Relaxed structures: Pnma SrGd2O4(100) on I41/amd HfSiO4(100)

2 cells of SrGd2O4(100) on 2 of HfSiO4(100), with [010] along [010]; the film is strained by −0.5% and −5.0% in the plane and +2.3% along its normal. The learned potential PET-MAD placed the film on the substrate, for up to three pairs of terminations. DFT then relaxed up to 6 Å on each side of the interface, with the rest of the substrate held and the rest of the film rigid, and the same atoms of each slab alone.

The strained slab of Pnma SrGd2O4(100) alone (32 Gd, 64 O and 16 Sr atoms), relaxed in r2SCAN+rVV10:
112
Lattice="0 6.557 0 -11.925 0 0 0 0 33.6" pbc="T T F"
Sr -8.821 1.637 6.756
Sr -8.821 4.916 6.756
O -7.054 3.276 6.925
O -7.054 6.555 6.925
O -10.514 3.276 7.632
O -10.514 6.555 7.632
Gd -6.054 1.636 8.211
Gd -6.054 4.915 8.211
O -3.88 1.635 8.382
Gd -0.125 1.636 8.377
O -3.88 4.913 8.382
Gd -0.125 4.915 8.377
O -8.22 1.638 9.121
O -1.289 3.275 9.1
O -8.22 4.917 9.121
O -1.289 6.554 9.1
Gd -3.444 3.274 9.781
Gd -3.444 6.552 9.781
Gd -9.39 0 9.93
Gd -9.389 3.278 9.93
O -5.78 3.275 9.876
O -5.78 6.553 9.876
O -11.016 1.638 10.314
O -11.016 4.916 10.314
O -2.618 1.633 11.317
O -2.618 4.911 11.317
Sr -6.494 1.632 11.661
Sr -0.671 3.267 11.654
Sr -6.494 4.911 11.661
Sr -0.671 6.545 11.654
O -8.613 0.018 12.008
O -8.613 3.297 12.008
O -5.015 3.26 12.917
O -5.015 6.538 12.917
O -11.656 1.597 13.429
Gd -3.454 1.64 13.427
Gd -9.392 1.659 13.426
O -11.656 4.875 13.429
Gd -9.392 4.938 13.426
Gd -3.454 4.918 13.427
O -2.189 0.004 14.126
O -2.189 3.283 14.126
O -7.357 1.635 14.339
O -7.357 4.914 14.339
O -9.813 0.039 15.03
O -9.813 3.318 15.03
Gd -6.086 3.277 15.033
Gd -0.15 3.253 15.035
Gd -0.15 6.531 15.035
Gd -6.086 6.556 15.033
O -4.527 1.657 15.545
O -4.527 4.936 15.545
O -0.894 1.58 16.431
O -0.894 4.859 16.431
Sr -3.005 0.025 16.778
Sr -8.965 1.665 16.825
Sr -3.005 3.303 16.778
Sr -8.965 4.943 16.825
O -6.857 3.218 17.173
O -6.857 6.497 17.173
O -10.487 0.017 18.061
O -10.487 3.296 18.061
Gd -6.112 1.613 18.568
Gd -0.121 1.637 18.571
O -3.849 1.678 18.573
Gd -6.112 4.892 18.568
Gd -0.121 4.915 18.571
O -3.849 4.956 18.573
O -1.391 3.274 19.266
O -1.391 6.552 19.266
O -8.148 1.638 19.48
O -8.148 4.917 19.48
Gd -3.428 0.022 20.178
O -5.69 3.234 20.174
Gd -9.414 3.275 20.178
Gd -3.428 3.301 20.178
O -5.69 6.512 20.174
Gd -9.414 6.553 20.178
O -10.976 1.618 20.686
O -10.976 4.896 20.686
O -2.705 1.658 21.548
O -2.705 4.936 21.548
Sr -6.629 1.627 21.927
Sr -0.529 3.269 21.923
Sr -6.629 4.906 21.927
Sr -0.529 6.547 21.923
O -8.609 3.272 22.272
O -8.609 6.551 22.272
O -5.019 0 23.232
O -5.019 3.279 23.232
Gd -3.422 1.639 23.631
Gd -3.422 4.918 23.631
O -11.698 1.633 23.679
O -11.698 4.911 23.679
Gd -9.382 1.632 23.813
Gd -9.382 4.91 23.813
O -2.227 0 24.342
O -2.227 3.278 24.342
O -7.225 1.635 24.48
O -7.225 4.914 24.48
O -9.859 3.272 25.145
Gd -6.051 3.275 25.146
O -9.859 6.55 25.145
Gd -6.051 6.553 25.146
Gd -0.082 3.273 25.286
Gd -0.082 6.552 25.286
O -4.543 1.636 25.862
O -4.543 4.915 25.862
O -1.089 1.635 26.535
O -1.089 4.913 26.535
Sr -2.829 3.277 26.769
Sr -2.829 6.556 26.769
